Relaxed structures from a DFT study of interstitial H at the metastable form of the coincidence interface of C54 TiSi2(001) with N-terminated TiN(111)

They can include metastable forms and reference structures, such as a clean host or a free molecule. Learned potentials proposed many of the starting structures, and made any amorphous part.

A periodic cell (HN76Si80Ti97), relaxed in r2SCAN with the first 59 atoms held:
254
Lattice="11.873 4.1324 0 2.3153 12.3972 0 0.2345 0.0124 21.0248" pbc="T T T"
Ti 6.356 7.856 17.347
Ti 3.435 8.077 17.347
Ti 5.11 10.427 17.323
Ti 6.681 12.847 17.29
Ti 1.513 0.639 17.364
Ti 5.979 2.877 17.383
Ti 3.102 3.053 17.412
Ti 10.534 5.026 17.408
Ti 7.616 5.262 17.356
Ti 4.733 5.464 17.391
Ti 12.098 7.407 17.391
Ti 9.21 7.651 17.359
Ti 10.799 10.035 17.421
Ti 7.928 10.238 17.39
Ti 2.23 10.663 17.45
Ti 9.538 12.677 17.424
Ti 11.206 15.053 17.409
Ti 1.791 5.681 17.458
Ti 12.423 12.433 17.457
N 4.486 2.087 18.432
N 7.726 6.929 18.438
N 1.609 2.26 18.488
N 6.113 4.529 18.548
N 10.602 6.675 18.456
N 1.984 7.333 18.47
N 6.452 9.472 18.51
N 5.291 12.108 18.544
N 3.703 9.65 18.623
N 10.833 11.763 18.592
N 7.948 11.984 18.611
N 9.711 14.342 18.601
N 14.264 16.41 18.648
N 9.004 4.4 18.669
N 12.093 9.033 18.698
N 9.258 9.31 18.657
N 12.606 14.183 18.709
N 4.814 7.095 19.03
N 3.217 4.712 19.062
Si 6.618 12.36 19.894
Si 4.128 8.533 19.989
Ti 9.077 11.016 20.009
Ti 4.155 11.219 19.973
Si 8.97 5.514 20.142
Si 1.839 1.852 20.22
Ti 4.311 2.91 20.194
Si 4.253 5.746 20.193
Ti 6.744 7.011 20.166
Ti 11.431 7.12 20.215
Si 9.136 8.355 20.225
Si 6.536 9.832 20.239
Si 9.004 14.188 20.235
Ti 11.276 15.274 20.156
Si 6.627 4.293 20.251
Si 11.645 4.557 20.297
Si 11.561 9.672 20.328
Si 11.361 12.067 20.288
Si 13.204 13.62 20.29
Si 1.997 4.238 20.426
Ti 1.834 7.019 20.368
Ti 2.791 9.056 1.208
Ti 7.582 9.055 1.25
Si 7.551 11.793 1.215
Ti 5.243 13.238 1.185
Ti 9.935 13.189 1.246
Ti 9.98 4.937 1.297
Ti 5.226 4.979 1.3
Si 5.195 7.699 1.305
Si 9.972 10.418 1.344
Si 5.207 10.564 1.277
Si 2.764 11.767 1.29
Si 5.269 2.237 1.384
Si 0.549 2.257 1.425
Si 7.555 3.533 1.368
Si 2.885 3.574 1.406
Si 2.914 6.326 1.376
Si 7.677 6.356 1.373
Si 9.945 7.638 1.406
Si 12.341 14.664 1.353
Ti 12.395 9.076 1.459
Si 12.279 11.754 1.512
Ti 5.21 9.104 3.397
Si 2.864 10.468 3.445
Si 7.624 10.479 3.39
Si 5.144 11.838 3.38
Si 9.921 11.801 3.439
Ti 7.57 13.185 3.423
Ti 0.476 0.791 3.465
Si 2.893 2.17 3.45
Si 5.218 3.553 3.47
Si 9.947 3.557 3.514
Ti 7.619 4.938 3.501
Ti 2.855 4.961 3.503
Si 10.025 6.324 3.507
Si 5.275 6.372 3.451
Si 2.799 7.715 3.453
Si 7.597 7.68 3.465
Si 12.316 7.655 3.539
Ti 9.989 9.067 3.505
Ti 12.319 13.233 3.51
Si 9.992 14.592 3.466
Si 12.39 10.468 3.565
Si 6.437 8.421 5.531
Si 3.985 9.733 5.546
Ti 6.38 11.177 5.521
Si 4.054 12.558 5.546
Si 4.055 1.489 5.574
Ti 1.707 2.898 5.616
Ti 6.432 2.88 5.609
Si 8.842 4.24 5.641
Si 4.1 4.28 5.588
Si 6.368 5.595 5.62
Ti 4.033 7.042 5.59
Si 1.698 8.41 5.648
Si 8.731 9.787 5.563
Ti 11.123 11.142 5.622
Si 8.818 12.562 5.588
Si 1.638 5.591 5.664
Si 11.182 5.605 5.674
Ti 8.799 6.998 5.659
Si 11.177 8.414 5.684
Si 11.075 13.841 5.681
Ti 13.527 15.263 5.652
Si 1.754 1.495 7.638
Si 3.931 5.588 7.643
Si 6.379 9.768 7.597
Ti 4.063 11.124 7.639
Ti 4.053 2.912 7.72
Ti 6.353 7.036 7.684
Si 8.504 8.474 7.676
Si 6.444 4.347 7.83
Si 11.344 4.259 7.821
Si 8.826 5.499 7.828
Ti 1.68 6.968 7.773
Ti 11.148 7.039 7.821
Si 4.099 8.383 7.814
Si 11.357 9.768 7.777
Ti 8.711 11.123 7.756
Si 6.363 12.519 7.782
Si 11.164 12.457 7.79
Si 8.531 13.812 7.761
Si 13.385 13.85 7.848
Ti 11.091 15.251 7.822
Si 1.647 4.216 7.916
H 9.679 14.465 8.804
Si 7.988 6.903 9.537
Si 9.699 9.301 9.453
Si 3.207 9.749 9.526
Si 5.819 10.99 9.691
Si 5.634 8.102 9.815
Ti 4.965 5.456 9.907
Ti 3.735 12.832 9.866
Ti 6.023 2.85 10.041
Ti 10.394 5.043 10.03
Si 9.417 11.845 10.015
Ti 12.437 12.517 10.028
Si 3.193 3.095 10.079
Si 1.771 5.773 10.105
Si 12.082 7.426 10.152
Si 11.217 15.074 10.309
N 6.227 9.515 10.772
N 1.662 2.424 10.923
N 3.163 4.754 10.917
N 4.435 2.225 11.148
N 4.896 7.131 11.111
N 12.352 9.005 11.058
N 10.857 11.761 11.089
N 5.211 12.062 11.065
N 11.841 4.124 11.154
N 9.005 4.227 11.243
N 6.119 4.499 11.179
N 10.752 6.716 11.191
N 7.792 6.919 11.233
N 1.88 7.252 11.168
N 9.41 9.285 11.181
N 3.473 9.686 11.233
N 8.164 11.924 11.232
N 12.458 14.134 11.233
N 9.762 14.379 11.198
Ti 3.059 1.354 12.344
Ti 7.879 8.602 12.319
Ti 6.606 11.204 12.315
Ti 3.656 11.392 12.345
Ti 8.174 13.596 12.349
Ti 7.477 3.656 12.441
Ti 9.165 5.976 12.385
Ti 6.259 6.158 12.382
Ti 3.319 6.45 12.363
Ti 10.721 8.349 12.41
Ti 4.917 8.794 12.377
Ti 2.017 8.982 12.384
Ti 12.245 10.75 12.422
Ti 12.771 15.749 12.45
Ti 4.614 3.835 12.476
Ti 1.758 4.029 12.506
Ti 12.032 5.726 12.469
Ti 9.482 10.952 12.461
Ti 10.993 13.369 12.5
N 1.53 0.66 13.624
N 5.993 2.864 13.645
N 3.114 3.053 13.642
N 4.722 5.491 13.634
N 1.839 5.685 13.646
N 9.223 7.65 13.619
N 6.344 7.863 13.588
N 3.436 8.06 13.627
N 7.938 10.233 13.606
N 5.072 10.447 13.582
N 6.695 12.849 13.603
N 10.527 5.033 13.658
N 7.644 5.268 13.666
N 12.129 7.43 13.654
N 10.832 10.012 13.69
N 2.205 10.645 13.663
N 12.421 12.399 13.668
N 9.549 12.644 13.685
N 11.202 15.041 13.7
Ti 7.714 6.919 14.847
Ti 8.064 11.904 14.835
Ti 5.175 12.102 14.822
Ti 4.484 2.159 14.865
Ti 1.628 2.351 14.89
Ti 9.022 4.305 14.902
Ti 6.111 4.531 14.926
Ti 3.242 4.745 14.912
Ti 10.635 6.703 14.895
Ti 4.846 7.106 14.857
Ti 1.955 7.305 14.922
Ti 12.221 9.087 14.912
Ti 9.332 9.316 14.873
Ti 6.452 9.509 14.862
Ti 3.576 9.719 14.87
Ti 12.581 14.063 14.933
Ti 9.688 14.32 14.918
Ti 14.2 16.462 14.921
Ti 10.955 11.689 14.964
N 2.995 1.403 16.1
N 7.51 3.582 16.144
N 12.008 5.74 16.135
N 9.126 5.976 16.134
N 6.212 6.185 16.134
N 10.72 8.385 16.144
N 7.824 8.579 16.103
N 4.961 8.768 16.089
N 6.575 11.171 16.067
N 3.709 11.372 16.138
N 8.183 13.594 16.106
N 4.601 3.809 16.151
N 1.736 4.019 16.158
N 3.336 6.39 16.169
N 2.072 8.993 16.165
N 12.327 10.75 16.197
N 9.424 10.985 16.169
N 11.059 13.376 16.177
N 12.713 15.739 16.171

A periodic cell (HN76Si80Ti97), relaxed in r2SCAN with the first 59 atoms held:
254
Lattice="11.873 4.1324 0 2.3153 12.3972 0 0.2345 0.0124 21.0248" pbc="T T T"
Ti 6.356 7.856 17.347
Ti 3.435 8.077 17.347
Ti 5.11 10.427 17.323
Ti 6.681 12.847 17.29
Ti 1.513 0.639 17.364
Ti 5.979 2.877 17.383
Ti 3.102 3.053 17.412
Ti 10.534 5.026 17.408
Ti 7.616 5.262 17.356
Ti 4.733 5.464 17.391
Ti 12.098 7.407 17.391
Ti 9.21 7.651 17.359
Ti 10.799 10.035 17.421
Ti 7.928 10.238 17.39
Ti 2.23 10.663 17.45
Ti 9.538 12.677 17.424
Ti 11.206 15.053 17.409
Ti 1.791 5.681 17.458
Ti 12.423 12.433 17.457
N 4.486 2.087 18.432
N 7.726 6.929 18.438
N 1.609 2.26 18.488
N 6.113 4.529 18.548
N 10.602 6.675 18.456
N 1.984 7.333 18.47
N 6.452 9.472 18.51
N 5.291 12.108 18.544
N 3.703 9.65 18.623
N 10.833 11.763 18.592
N 7.948 11.984 18.611
N 9.711 14.342 18.601
N 14.264 16.41 18.648
N 9.004 4.4 18.669
N 12.093 9.033 18.698
N 9.258 9.31 18.657
N 12.606 14.183 18.709
N 4.814 7.095 19.03
N 3.217 4.712 19.062
Si 6.618 12.36 19.894
Si 4.128 8.533 19.989
Ti 9.077 11.016 20.009
Ti 4.155 11.219 19.973
Si 8.97 5.514 20.142
Si 1.839 1.852 20.22
Ti 4.311 2.91 20.194
Si 4.253 5.746 20.193
Ti 6.744 7.011 20.166
Ti 11.431 7.12 20.215
Si 9.136 8.355 20.225
Si 6.536 9.832 20.239
Si 9.004 14.188 20.235
Ti 11.276 15.274 20.156
Si 6.627 4.293 20.251
Si 11.645 4.557 20.297
Si 11.561 9.672 20.328
Si 11.361 12.067 20.288
Si 13.204 13.62 20.29
Si 1.997 4.238 20.426
Ti 1.834 7.019 20.368
Ti 2.788 9.056 1.208
Si 7.547 11.793 1.221
Ti 5.239 13.237 1.192
Ti 9.932 13.187 1.248
Ti 9.977 4.94 1.294
Ti 5.224 4.98 1.299
Si 5.192 7.701 1.307
Ti 7.58 9.058 1.253
Si 5.208 10.564 1.282
Si 2.762 11.768 1.291
Si 12.336 14.665 1.349
Si 5.266 2.234 1.386
Si 0.546 2.257 1.429
Si 7.553 3.534 1.365
Si 2.883 3.574 1.408
Si 2.912 6.325 1.376
Si 7.676 6.359 1.373
Si 9.944 7.644 1.407
Si 9.97 10.423 1.353
Ti 12.392 9.076 1.462
Si 12.274 11.75 1.512
Si 2.791 7.715 3.448
Ti 5.201 9.104 3.406
Si 2.857 10.465 3.444
Si 7.613 10.482 3.403
Si 5.14 11.836 3.392
Ti 7.564 13.186 3.433
Ti 0.47 0.788 3.47
Si 2.882 2.167 3.456
Si 5.207 3.557 3.463
Si 9.937 3.56 3.505
Ti 7.607 4.94 3.498
Ti 2.844 4.962 3.506
Si 10.013 6.326 3.502
Si 5.27 6.371 3.455
Si 7.585 7.682 3.466
Si 12.306 7.657 3.542
Ti 9.978 9.069 3.513
Si 9.903 11.807 3.457
Ti 12.309 13.234 3.499
Si 9.981 14.591 3.46
Si 12.373 10.472 3.571
Si 6.43 8.414 5.539
Ti 6.37 11.178 5.542
Si 4.047 1.498 5.577
Ti 1.696 2.901 5.617
Ti 6.423 2.888 5.592
Si 8.831 4.24 5.63
Si 4.093 4.278 5.588
Si 6.358 5.588 5.63
Ti 4.019 7.036 5.586
Si 1.684 8.402 5.631
Si 3.967 9.727 5.557
Si 8.718 9.798 5.575
Ti 11.106 11.153 5.641
Si 4.043 12.544 5.562
Si 8.779 12.581 5.641
Ti 13.514 15.267 5.637
Si 1.625 5.593 5.666
Si 11.177 5.625 5.66
Ti 8.789 6.997 5.656
Si 11.168 8.421 5.692
Si 11.066 13.845 5.658
Si 1.723 1.492 7.628
Si 3.928 5.584 7.645
Si 6.354 9.749 7.611
Ti 4.029 2.913 7.72
Ti 6.354 7.035 7.699
Si 8.508 8.47 7.67
Ti 4.031 11.1 7.686
Si 6.451 4.277 7.849
Si 11.267 4.282 7.777
Si 8.794 5.492 7.821
Ti 1.669 6.972 7.768
Ti 11.13 7.04 7.824
Si 4.122 8.364 7.796
Si 11.345 9.774 7.793
Ti 8.662 11.106 7.788
Si 11.064 12.51 7.821
Si 6.398 12.589 7.775
Si 13.301 13.824 7.773
Si 8.686 13.907 7.811
Ti 11.094 15.255 7.807
Si 1.636 4.22 7.921
H 3.159 11.164 9.236
Si 8.025 6.908 9.538
Si 9.685 9.304 9.462
Si 3.034 9.442 9.529
Si 5.973 11.022 9.685
Si 5.694 8.101 9.84
Ti 1.471 0.481 9.873
Ti 4.975 5.455 9.905
Ti 10.4 5.054 10.028
Si 9.45 11.865 10.021
Ti 12.457 12.536 9.985
Ti 6.026 2.834 10.058
Si 3.197 3.1 10.083
Si 1.769 5.776 10.106
Si 12.082 7.435 10.154
Si 11.187 15.076 10.291
N 6.28 9.509 10.801
N 1.666 2.434 10.933
N 3.168 4.756 10.917
N 11.855 4.135 11.139
N 4.913 7.129 11.111
N 12.353 9.007 11.061
N 10.864 11.756 11.112
N 5.238 12.055 11.054
N 4.435 2.226 11.156
N 9.008 4.226 11.232
N 6.119 4.493 11.182
N 10.756 6.72 11.195
N 7.797 6.918 11.234
N 1.885 7.236 11.189
N 9.412 9.283 11.191
N 3.504 9.676 11.205
N 8.177 11.928 11.232
N 12.446 14.141 11.224
N 9.755 14.366 11.196
Ti 3.062 1.35 12.349
Ti 7.879 8.601 12.32
Ti 6.609 11.201 12.319
Ti 3.668 11.381 12.309
Ti 7.486 3.653 12.446
Ti 9.171 5.973 12.384
Ti 6.269 6.154 12.386
Ti 3.331 6.445 12.364
Ti 10.724 8.349 12.415
Ti 4.919 8.793 12.373
Ti 2.026 8.988 12.367
Ti 12.245 10.762 12.414
Ti 8.173 13.591 12.36
Ti 12.78 15.751 12.43
Ti 4.617 3.834 12.481
Ti 1.762 4.031 12.509
Ti 12.042 5.725 12.466
Ti 9.475 10.949 12.467
Ti 10.994 13.375 12.493
N 1.533 0.655 13.62
N 5.997 2.864 13.649
N 3.116 3.052 13.645
N 4.725 5.49 13.636
N 1.841 5.685 13.647
N 9.227 7.647 13.622
N 6.346 7.861 13.589
N 3.437 8.062 13.622
N 7.939 10.231 13.611
N 5.073 10.446 13.578
N 2.211 10.645 13.648
N 6.697 12.847 13.61
N 10.532 5.03 13.654
N 7.648 5.266 13.666
N 12.133 7.429 13.655
N 10.837 10.013 13.688
N 12.425 12.403 13.66
N 9.554 12.644 13.688
N 11.207 15.042 13.695
Ti 7.717 6.917 14.849
Ti 8.067 11.904 14.841
Ti 5.176 12.101 14.82
Ti 4.486 2.159 14.867
Ti 1.63 2.353 14.892
Ti 9.024 4.303 14.897
Ti 6.112 4.531 14.926
Ti 3.244 4.744 14.917
Ti 10.638 6.701 14.895
Ti 4.847 7.107 14.858
Ti 1.959 7.305 14.919
Ti 12.223 9.085 14.918
Ti 9.336 9.315 14.878
Ti 6.458 9.509 14.86
Ti 3.577 9.72 14.868
Ti 12.582 14.062 14.924
Ti 9.691 14.319 14.922
Ti 14.204 16.458 14.914
Ti 10.959 11.688 14.963
N 2.996 1.402 16.099
N 7.512 3.582 16.143
N 12.01 5.737 16.133
N 9.129 5.974 16.133
N 6.213 6.185 16.134
N 10.722 8.383 16.145
N 7.825 8.578 16.104
N 4.962 8.769 16.088
N 6.576 11.17 16.068
N 3.71 11.371 16.136
N 8.185 13.594 16.107
N 4.603 3.809 16.153
N 1.737 4.018 16.16
N 3.337 6.391 16.17
N 2.074 8.994 16.162
N 12.329 10.75 16.197
N 9.426 10.985 16.171
N 11.061 13.376 16.176
N 12.715 15.739 16.167

A slab (HN76Si80Ti97, net moment 1.4 μB), relaxed in r2SCAN with the first 59 atoms held:
254
Lattice="11.873 4.1324 0 2.3153 12.3972 0 0 0 33.23" pbc="T T F"
Ti 6.681 12.847 12.448
Ti 1.513 0.639 12.522
Ti 5.979 2.877 12.541
Ti 7.616 5.262 12.514
Ti 4.733 5.464 12.549
Ti 12.098 7.407 12.549
Ti 9.21 7.651 12.517
Ti 6.356 7.856 12.505
Ti 3.435 8.077 12.505
Ti 7.928 10.238 12.548
Ti 5.11 10.427 12.481
Ti 3.102 3.053 12.57
Ti 10.534 5.026 12.566
Ti 1.791 5.681 12.616
Ti 10.799 10.035 12.579
Ti 2.23 10.663 12.608
Ti 12.423 12.433 12.615
Ti 9.538 12.677 12.582
Ti 11.206 15.053 12.567
N 4.486 2.087 13.59
N 1.609 2.26 13.645
N 10.602 6.675 13.614
N 7.726 6.929 13.596
N 1.984 7.333 13.628
N 6.113 4.529 13.705
N 6.452 9.472 13.668
N 5.291 12.108 13.702
N 9.004 4.4 13.827
N 9.258 9.31 13.815
N 3.703 9.65 13.781
N 10.833 11.763 13.75
N 7.948 11.984 13.769
N 2.391 12.278 13.806
N 9.711 14.342 13.759
N 12.093 9.033 13.856
N 12.606 14.183 13.867
N 3.217 4.712 14.22
N 4.814 7.095 14.188
Si 4.128 8.533 15.147
Ti 4.155 11.219 15.131
Si 6.618 12.36 15.052
Ti 9.077 11.016 15.167
Si 8.97 5.514 15.3
Ti 6.744 7.011 15.324
Ti 11.276 15.274 15.314
Si 1.839 1.852 15.378
Ti 4.311 2.91 15.352
Si 6.627 4.293 15.409
Si 4.253 5.746 15.351
Ti 11.431 7.12 15.373
Si 9.136 8.355 15.383
Si 6.536 9.832 15.397
Si 11.361 12.067 15.446
Si 13.204 13.62 15.448
Si 9.004 14.188 15.393
Si 11.645 4.557 15.455
Ti 1.834 7.019 15.526
Si 11.561 9.672 15.485
Si 1.997 4.238 15.583
H 12.222 9.114 5.472
N 4.496 2.128 6.515
N 1.615 2.365 6.53
N 8.991 4.298 6.522
N 6.106 4.515 6.522
N 3.211 4.726 6.54
N 10.599 6.712 6.533
N 7.719 6.905 6.515
N 4.824 7.117 6.519
N 12.219 9.094 6.49
N 9.353 9.289 6.529
N 6.455 9.514 6.503
N 3.565 9.735 6.515
N 8.088 11.907 6.512
N 5.192 12.133 6.499
N 2.309 12.36 6.521
N 12.569 14.087 6.538
N 9.699 14.303 6.525
N 1.936 7.342 6.553
N 10.977 11.69 6.55
Ti 2.998 1.392 7.341
Ti 6.212 6.185 7.347
Ti 7.824 8.572 7.343
Ti 4.947 8.792 7.337
Ti 6.572 11.184 7.323
Ti 3.691 11.405 7.336
Ti 8.19 13.579 7.343
Ti 7.484 3.576 7.355
Ti 4.613 3.788 7.361
Ti 1.764 3.982 7.411
Ti 11.983 5.749 7.362
Ti 9.089 5.957 7.354
Ti 3.332 6.402 7.373
Ti 10.674 8.334 7.403
Ti 2.075 9.023 7.379
Ti 12.334 10.804 7.436
Ti 9.452 10.967 7.36
Ti 11.067 13.371 7.378
Ti 12.684 15.756 7.361
N 1.492 0.678 8.868
N 5.995 2.851 8.868
N 3.103 3.079 8.872
N 10.496 5.025 8.88
N 7.622 5.237 8.872
N 4.719 5.459 8.888
N 1.832 5.673 8.899
N 12.101 7.434 8.878
N 9.225 7.638 8.874
N 6.337 7.843 8.86
N 3.452 8.06 8.88
N 10.839 10.027 8.905
N 7.964 10.246 8.862
N 5.07 10.465 8.852
N 2.19 10.671 8.882
N 12.447 12.415 8.904
N 9.579 12.636 8.886
N 6.69 12.864 8.858
N 11.199 15.025 8.892
Ti 4.49 2.16 10.025
Ti 9.002 4.293 10.039
Ti 7.717 6.894 10.029
Ti 4.832 7.117 10.025
Ti 9.337 9.306 10.049
Ti 6.45 9.515 10.019
Ti 3.572 9.724 10.04
Ti 8.078 11.914 10.011
Ti 5.18 12.124 9.99
Ti 9.695 14.315 10.041
Ti 1.601 2.346 10.059
Ti 6.109 4.521 10.071
Ti 3.229 4.744 10.084
Ti 10.612 6.683 10.053
Ti 1.96 7.325 10.108
Ti 12.221 9.088 10.07
Ti 10.954 11.698 10.106
Ti 2.311 12.331 10.061
Ti 12.583 14.072 10.074
N 6.577 11.177 11.229
N 2.993 1.411 11.261
N 7.505 3.576 11.298
N 4.601 3.807 11.31
N 1.727 4.014 11.323
N 12 5.736 11.293
N 9.119 5.965 11.295
N 6.207 6.178 11.291
N 3.333 6.392 11.33
N 10.719 8.376 11.302
N 7.825 8.576 11.269
N 4.961 8.772 11.256
N 2.069 9.005 11.329
N 9.431 10.985 11.324
N 3.705 11.384 11.295
N 11.063 13.376 11.333
N 8.192 13.595 11.263
N 12.706 15.744 11.327
N 12.323 10.753 11.357
Ti 3.024 9.06 17.381
Ti 7.815 9.076 17.434
Si 7.788 11.818 17.414
Ti 10.167 13.203 17.436
Ti 5.475 13.252 17.371
Si 7.787 3.541 17.55
Ti 5.463 4.987 17.495
Ti 10.213 4.958 17.458
Si 5.426 7.711 17.492
Si 10.204 10.435 17.532
Si 5.449 10.573 17.468
Si 3.003 11.779 17.457
Si 12.567 14.672 17.521
Si 5.506 2.248 17.585
Si 0.789 2.279 17.61
Si 3.118 3.59 17.601
Si 3.148 6.327 17.568
Si 7.91 6.378 17.554
Si 10.187 7.669 17.575
Ti 12.629 9.091 17.646
Si 12.51 11.764 17.693
Ti 0.723 0.796 19.624
Si 3.136 2.185 19.648
Si 10.155 3.593 19.63
Si 10.238 6.338 19.646
Si 3.043 7.727 19.627
Si 7.808 7.708 19.637
Ti 5.451 9.112 19.598
Si 3.117 10.463 19.577
Si 7.849 10.496 19.578
Si 10.155 11.82 19.626
Si 5.391 11.856 19.575
Ti 7.795 13.206 19.65
Si 0.7 3.548 19.732
Si 5.447 3.556 19.692
Ti 3.111 4.966 19.718
Ti 7.833 4.954 19.677
Si 5.514 6.378 19.651
Ti 10.212 9.085 19.69
Ti 12.556 13.247 19.68
Si 10.202 14.598 19.662
Si 12.612 10.481 19.754
Si 4.219 9.766 21.722
Ti 6.602 11.153 21.716
Si 4.274 12.544 21.738
Ti 13.749 15.283 21.677
Si 4.264 1.498 21.83
Ti 1.927 2.878 21.82
Ti 6.696 2.909 21.844
Si 9.091 4.286 21.777
Si 1.876 5.65 21.838
Si 6.59 5.611 21.831
Si 11.399 5.679 21.752
Ti 4.242 7.007 21.767
Ti 9.037 7.046 21.773
Si 1.908 8.396 21.82
Si 6.666 8.431 21.764
Si 8.956 9.794 21.772
Ti 11.355 11.164 21.827
Si 9.037 12.545 21.78
Si 11.329 13.862 21.836
Si 4.322 4.248 21.877
Si 11.399 8.455 21.86
Si 11.437 4.244 23.729
Si 4.412 8.394 23.821
Si 13.658 14.01 23.818
Si 1.739 4.317 23.898
Si 9.093 5.604 23.933
Si 4.372 5.665 23.899
Ti 6.691 7.037 23.94
Si 8.815 8.511 23.879
Ti 4.226 11.156 23.889
Si 6.592 12.442 23.89
Si 8.698 13.769 23.891
Ti 11.379 15.288 23.937
Si 1.788 1.366 23.979
Ti 1.979 7.038 24.025
Ti 11.332 7.09 23.978
Si 6.626 9.781 23.95
Si 11.572 9.79 23.995
Ti 8.998 11.136 23.953
Si 11.598 12.452 24.013
Ti 4.139 2.895 24.097
Si 6.884 4.475 24.111
Si 3.225 9.297 25.688
Si 10.063 9.31 25.716
Si 10.034 12.885 25.668
Si 2.909 5.07 25.823
Si 1.559 2.771 25.945
Ti 10.934 5.187 25.885
Si 9.175 7.058 25.894
Ti 6.611 2.775 25.971
Si 5.596 10.527 26.015
Ti 5.576 13.203 25.998
Ti 12.412 13.954 25.998
Ti 5.499 5.234 26.092
Si 5.389 7.974 26.054
Si 8.774 3.964 26.358
Si 4.176 3.12 26.733
